Relaxed structures from a DFT study of CH3CH2CH adsorbed on Si-terminated HfSi(210) (axes b < c < a)

They can include metastable forms and reference structures, such as a clean host or a free molecule. Learned potentials proposed many of the starting structures, and made any amorphous part.

A slab (C3H6Hf24Si24), relaxed in rev-vdW-DF2 with the first 20 atoms held:
57
Lattice="11.48 0 0 -4.7718 9.3161 0 0 0 22.5" pbc="T T F"
Si 0.788 1.233 6
Si 4.815 4.577 6
Si -1.598 5.891 6
Si 2.429 9.235 6
Hf 9.566 1.217 6.156
Hf 3.223 2.393 6.156
Hf 7.18 5.875 6.156
Hf 0.837 7.051 6.156
Hf 6.514 2.595 6.669
Hf 0.172 3.771 6.669
Hf 4.129 7.253 6.669
Hf -2.214 8.428 6.669
Si 4.923 0.411 6.825
Si 8.95 3.754 6.825
Si 2.537 5.069 6.825
Si 6.564 8.412 6.825
Si 2.329 3.303 8.543
Si 7.395 4.618 8.543
Si -0.057 7.961 8.543
Si 5.009 9.276 8.543
Hf 4.691 4.63 8.745
Hf 0.736 1.112 8.77
Hf -1.65 5.765 8.756
Hf 2.297 9.277 8.75
Hf 4.025 1.33 9.236
Hf 9.178 2.481 9.25
Hf 1.648 5.996 9.247
Si 6.446 2.536 9.341
Si 0.073 3.761 9.349
Hf 6.778 7.142 9.269
Si 4.055 7.201 9.369
Si -2.318 8.412 9.36
Hf 2.227 3.34 11.18
Si 4.911 3.273 11.25
Hf 7.299 4.558 11.228
Hf -0.132 7.994 11.181
Hf 4.948 9.228 11.181
Si -2.521 6.753 11.306
Si -0.165 2.097 11.359
Si 2.56 7.986 11.367
Hf 1.619 0.145 11.628
Hf 6.74 1.253 11.61
Hf -0.799 4.765 11.62
Hf 4.406 5.895 11.668
Si 4.012 1.183 12.069
Si 9.009 2.59 12.062
Si 1.605 5.85 12.061
Si 6.672 7.409 12.129
C 6.275 5.781 13.05
H 7.176 5.217 13.411
H 4.16 5.995 13.798
C 5.233 5.797 14.165
H 4.997 3.636 14.325
H 5.376 6.67 14.825
C 5.176 4.503 14.977
H 6.132 4.349 15.501
H 4.373 4.544 15.727

A slab (C3H6Hf24Si24), relaxed in rev-vdW-DF2 with the first 20 atoms held:
57
Lattice="11.48 0 0 -4.7718 9.3161 0 0 0 22.5" pbc="T T F"
Si 0.788 1.233 6
Si 4.815 4.577 6
Si -1.598 5.891 6
Si 2.429 9.235 6
Hf 9.566 1.217 6.156
Hf 3.223 2.393 6.156
Hf 7.18 5.875 6.156
Hf 0.837 7.051 6.156
Hf 6.514 2.595 6.669
Hf 0.172 3.771 6.669
Hf 4.129 7.253 6.669
Hf -2.214 8.428 6.669
Si 4.923 0.411 6.825
Si 8.95 3.754 6.825
Si 2.537 5.069 6.825
Si 6.564 8.412 6.825
Si 2.329 3.303 8.543
Si 7.395 4.618 8.543
Si -0.057 7.961 8.543
Si 5.009 9.276 8.543
Hf 2.305 9.288 8.746
Hf 0.736 1.107 8.756
Hf 4.682 4.62 8.75
Hf -1.65 5.77 8.77
Hf 4.034 1.338 9.246
Hf 1.639 5.989 9.238
Hf 6.792 7.139 9.249
Hf 9.163 2.485 9.27
Si 4.06 7.195 9.342
Si -2.312 8.419 9.349
Si 6.44 2.544 9.367
Si 0.068 3.754 9.36
Hf 2.255 3.337 11.181
Hf 7.335 4.57 11.181
Hf -0.159 7.999 11.18
Hf 4.916 9.217 11.224
Si -0.134 2.096 11.307
Si 2.526 7.933 11.26
Si 4.947 3.328 11.368
Si -2.55 6.755 11.358
Hf 1.587 0.107 11.62
Hf -0.767 4.803 11.627
Hf 4.355 5.911 11.611
Hf 6.795 1.239 11.663
Si 3.99 1.193 12.058
Si 9.058 2.752 12.134
Si 1.627 5.841 12.07
Si 6.624 7.248 12.061
C 8.666 1.117 13.047
H 9.571 0.553 13.399
H 6.548 1.284 13.793
C 7.622 1.103 14.156
H 7.562 0.087 14.581
H 7.823 3.161 14.839
C 7.82 2.145 15.261
H 8.785 1.98 15.761
H 7.02 2.083 16.013

A slab (C3H6Hf24Si24), relaxed in rev-vdW-DF2 with the first 20 atoms held:
57
Lattice="11.48 0 0 -4.7718 9.3161 0 0 0 22.5" pbc="T T F"
Si 0.788 1.233 6
Si 4.815 4.577 6
Si -1.598 5.891 6
Si 2.429 9.235 6
Hf 9.566 1.217 6.156
Hf 3.223 2.393 6.156
Hf 7.18 5.875 6.156
Hf 0.837 7.051 6.156
Hf 6.514 2.595 6.669
Hf 0.172 3.771 6.669
Hf 4.129 7.253 6.669
Hf -2.214 8.428 6.669
Si 4.923 0.411 6.825
Si 8.95 3.754 6.825
Si 2.537 5.069 6.825
Si 6.564 8.412 6.825
Si 2.329 3.303 8.543
Si 7.395 4.618 8.543
Si -0.057 7.961 8.543
Si 5.009 9.276 8.543
Hf 2.295 9.276 8.746
Hf 0.74 1.107 8.766
Hf 4.69 4.627 8.753
Hf -1.653 5.763 8.762
Hf 4.025 1.326 9.24
Hf 9.18 2.477 9.241
Hf 1.643 5.995 9.243
Si 6.447 2.532 9.346
Si 0.076 3.759 9.343
Hf 6.779 7.138 9.271
Si 4.052 7.2 9.349
Si -2.317 8.407 9.359
Hf 2.233 3.339 11.181
Hf -0.136 7.989 11.184
Hf 4.958 9.221 11.165
Si -0.146 2.087 11.349
Si 4.917 3.265 11.264
Hf 7.303 4.555 11.275
Si -2.521 6.745 11.334
Si 2.563 7.985 11.353
Hf 1.623 0.133 11.631
Hf 6.741 1.248 11.613
Hf -0.777 4.756 11.616
Hf 4.386 5.891 11.616
Si 9.044 2.549 12.031
Si 4.013 1.175 12.074
Si 1.623 5.844 12.067
Si 6.681 7.389 12.126
C 6.181 5.785 13.064
H 7.873 4.447 13.497
H 5.197 5.926 13.61
C 7.083 5.044 14.038
H -2.994 6.639 14.516
H 6.49 4.272 14.559
C 7.832 5.923 15.041
H 8.454 5.311 15.711
H 7.122 6.498 15.653

A slab (C3H6Hf24Si24), relaxed in rev-vdW-DF2 with the first 20 atoms held:
57
Lattice="11.48 0 0 -4.7718 9.3161 0 0 0 22.5" pbc="T T F"
Si 0.788 1.233 6
Si 4.815 4.577 6
Si -1.598 5.891 6
Si 2.429 9.235 6
Hf 9.566 1.217 6.156
Hf 3.223 2.393 6.156
Hf 7.18 5.875 6.156
Hf 0.837 7.051 6.156
Hf 6.514 2.595 6.669
Hf 0.172 3.771 6.669
Hf 4.129 7.253 6.669
Hf -2.214 8.428 6.669
Si 4.923 0.411 6.825
Si 8.95 3.754 6.825
Si 2.537 5.069 6.825
Si 6.564 8.412 6.825
Si 2.329 3.303 8.543
Si 7.395 4.618 8.543
Si -0.057 7.961 8.543
Si 5.009 9.276 8.543
Hf 2.296 9.276 8.746
Hf 0.74 1.107 8.766
Hf 4.69 4.627 8.752
Hf -1.652 5.763 8.762
Hf 4.025 1.326 9.239
Hf 9.18 2.478 9.243
Hf 1.643 5.995 9.243
Si 6.447 2.532 9.345
Si 0.076 3.759 9.343
Hf 6.779 7.139 9.272
Si 4.053 7.2 9.349
Si -2.316 8.407 9.36
Hf 2.234 3.338 11.18
Hf -0.135 7.989 11.185
Hf 4.957 9.221 11.165
Si -0.145 2.086 11.349
Si 4.916 3.264 11.258
Hf 7.302 4.554 11.277
Si -2.52 6.745 11.335
Si 2.563 7.984 11.354
Hf 1.624 0.132 11.634
Hf 6.742 1.248 11.613
Hf -0.774 4.755 11.617
Hf 4.387 5.89 11.615
Si 9.045 2.548 12.033
Si 4.014 1.175 12.075
Si 1.626 5.843 12.067
Si 6.681 7.39 12.122
C 6.189 5.786 13.059
H 7.873 4.425 13.475
H 5.206 5.91 13.609
C 7.105 5.05 14.024
H 5.729 3.409 14.407
H 7.745 5.758 14.582
C 6.362 4.111 14.971
H 7.067 3.528 15.581
H 5.713 4.684 15.651

A slab (C3H6Hf24Si24), relaxed in rev-vdW-DF2 with the first 20 atoms held:
57
Lattice="11.48 0 0 -4.7718 9.3161 0 0 0 22.5" pbc="T T F"
Si 0.788 1.233 6
Si 4.815 4.577 6
Si -1.598 5.891 6
Si 2.429 9.235 6
Hf 9.566 1.217 6.156
Hf 3.223 2.393 6.156
Hf 7.18 5.875 6.156
Hf 0.837 7.051 6.156
Hf 6.514 2.595 6.669
Hf 0.172 3.771 6.669
Hf 4.129 7.253 6.669
Hf -2.214 8.428 6.669
Si 4.923 0.411 6.825
Si 8.95 3.754 6.825
Si 2.537 5.069 6.825
Si 6.564 8.412 6.825
Si 2.329 3.303 8.543
Si 7.395 4.618 8.543
Si -0.057 7.961 8.543
Si 5.009 9.276 8.543
Hf 4.686 4.607 8.749
Hf -1.645 5.761 8.747
Hf 0.735 1.104 8.773
Hf 2.305 9.271 8.759
Hf 4.032 1.336 9.245
Hf 6.795 7.136 9.231
Hf 9.188 2.501 9.26
Hf 1.634 5.995 9.255
Si 4.067 7.172 9.347
Si -2.305 8.422 9.34
Si 6.457 2.527 9.352
Si 0.095 3.753 9.361
Hf 2.271 3.324 11.188
Hf 7.461 4.514 11.214
Hf -0.125 8.001 11.177
Hf 5.025 9.13 11.192
Si -0.117 2.068 11.347
Si 4.991 3.322 11.341
Si -2.529 6.793 11.257
Si 2.587 7.96 11.354
Hf 1.596 0.085 11.627
Hf 6.702 1.195 11.591
Hf 4.37 5.892 11.619
Hf -0.836 4.756 11.658
Si 3.99 1.184 12.072
Si 9.057 2.332 12.094
Si 1.624 5.829 12.057
Si 6.687 7.181 12.058
C 8.999 3.958 13.083
H 7.972 4.179 13.468
H -0.425 4.595 13.744
C -1.467 4.332 14.157
H -2.166 6.378 14.428
H -1.201 3.452 14.77
C -1.901 5.503 15.038
H 8.696 5.22 15.631
H -1.098 5.793 15.731
